Relaxed structures: Sr0.5Pb0.5TiO3/LaAl0.5Sc0.5O3 on BaTiO3(001)

Each layer is strained to the substrate's lattice, and an alloy is one ordered cell. In a superlattice, the layers' middles were held while the interfaces relaxed.

Bulk Sr0.5Pb0.5TiO3, strained in its (001) plane, started from a⁻a⁻c⁻ tilts (Sr0.5Pb0.5TiO3), relaxed in r2SCAN:
{"group": "P2/c", "cell": {"a": 5.649, "b": 5.649, "c": 7.736, "beta": 90.0}, "sites": [["O", "2e", 0, 0.0272, 0.25], ["O", "2f", 0.5, 0.4754, 0.25], ["O", "4g", 0.247, 0.253, 0.5139], ["O", "4g", 0.2474, 0.2526, 0.9861], ["Pb", "2f", 0.5, 0.0068, 0.75], ["Sr", "2e", 0, 0.4976, 0.25], ["Ti", "2a", 0, 0, 0], ["Ti", "2b", 0.5, 0.5, 0]]}

A superlattice of the two layers (6 Al, 11 La, 72 O, 6 Pb, 5 Sc, 7 Sr and 13 Ti atoms), relaxed in r2SCAN:
120
Lattice="5.649 0 0 0 5.649 0 0.0318 0 46.4372" pbc="T T T"
Ti 2.76 2.781 0.01
Al 0.022 5.571 0.012
O 4.252 1.423 0.26
O 4.246 4.275 0.278
O 0.337 0.048 1.84
La 5.625 2.757 1.875
La 2.825 5.553 1.894
O 2.494 2.869 1.967
O 3.989 1.275 3.571
O 4.373 3.993 3.564
Sc 5.638 0.021 3.854
Al 2.851 2.831 3.856
O 1.297 1.667 4.122
O 1.674 4.381 4.113
O 3.251 2.746 5.71
La 2.801 0.158 5.789
La 0.04 2.987 5.798
O 5.234 5.561 5.888
O 1.212 1.52 7.426
O 1.512 4.443 7.434
Al 0.012 0 7.744
Sc 2.836 2.825 7.744
O 4.16 1.206 8.054
O 4.46 4.129 8.062
O 0.449 0.085 9.591
La 5.632 2.674 9.675
La 2.87 5.499 9.685
O 2.405 2.909 9.769
O 4.042 1.305 11.298
O 4.343 4.03 11.306
Sc 0.017 0 11.616
Al 2.842 2.825 11.616
O 1.341 1.619 11.926
O 1.641 4.344 11.934
La 2.814 0.15 13.547
O 3.279 2.74 13.462
La 0.051 2.975 13.557
O 5.235 5.564 13.641
O 1.214 1.529 15.164
O 1.527 4.452 15.186
Al 0.019 0.007 15.486
Sc 2.848 2.826 15.49
O 4.162 1.2 15.798
O 4.473 4.133 15.815
O 0.448 0.1 17.33
La 5.648 2.691 17.435
La 2.883 5.509 17.448
O 2.433 2.88 17.503
O 4.052 1.332 19.1
O 4.331 4.03 19.097
Sc 0.044 0.003 19.336
Al 2.814 2.822 19.359
O 1.308 1.642 19.649
O 1.591 4.294 19.603
La 0.045 2.979 21.244
Sr 2.838 0.117 21.253
O 3.189 2.803 21.289
O 5.378 5.504 21.379
O 1.368 1.418 22.984
O 1.482 4.201 23.023
Ti 5.646 0.167 23.219
Ti 2.879 2.947 23.182
O 4.225 1.338 23.344
O 4.27 4.165 23.409
Sr 2.842 0.107 25.172
O 2.662 2.751 25.153
Pb 0.044 3.073 25.196
O 0.242 5.537 25.158
O 4.212 4.217 26.947
O 4.272 1.349 26.999
Ti 0.04 0.163 27.098
Ti 2.857 2.934 27.074
O 1.478 1.309 27.22
O 1.445 4.166 27.21
Sr 2.876 0.058 29.044
O 3.004 2.816 29.033
O 5.519 5.546 29.025
Pb 0.058 2.978 29.058
O 1.458 1.398 30.852
O 1.462 4.254 30.865
Ti 0.032 0 30.965
Ti 2.856 2.825 30.965
O 4.251 1.395 31.066
O 4.255 4.251 31.079
O 0.185 0.008 32.899
Sr 2.842 0.001 32.899
O 2.718 2.815 32.899
Pb 5.641 2.826 32.899
O 4.251 1.395 34.733
O 4.255 4.251 34.72
Ti 0.032 0 34.833
Ti 2.856 2.825 34.833
O 1.458 1.398 34.947
O 1.462 4.254 34.934
Pb 0.071 2.823 36.767
O 2.994 2.834 36.767
Sr 2.871 5.648 36.767
O 5.527 5.641 36.767
O 1.444 1.479 38.609
O 1.475 4.331 38.615
Ti 2.86 2.71 38.718
Ti 0.029 5.495 38.725
O 4.214 1.423 38.825
O 4.271 4.287 38.808
O 0.182 0.111 40.67
Pb 5.674 2.546 40.66
O 2.72 2.869 40.665
Sr 2.838 5.523 40.665
O 4.247 1.45 42.498
O 4.248 4.312 42.517
Ti 2.853 2.699 42.593
O 1.48 1.445 42.729
O 1.461 4.303 42.715
Ti 5.673 5.459 42.658
Pb 5.651 2.577 44.534
O 3.056 2.854 44.548
Sr 2.869 5.542 44.545
O 5.502 0.08 44.583
O 1.497 1.378 46.335
O 1.447 4.222 46.358
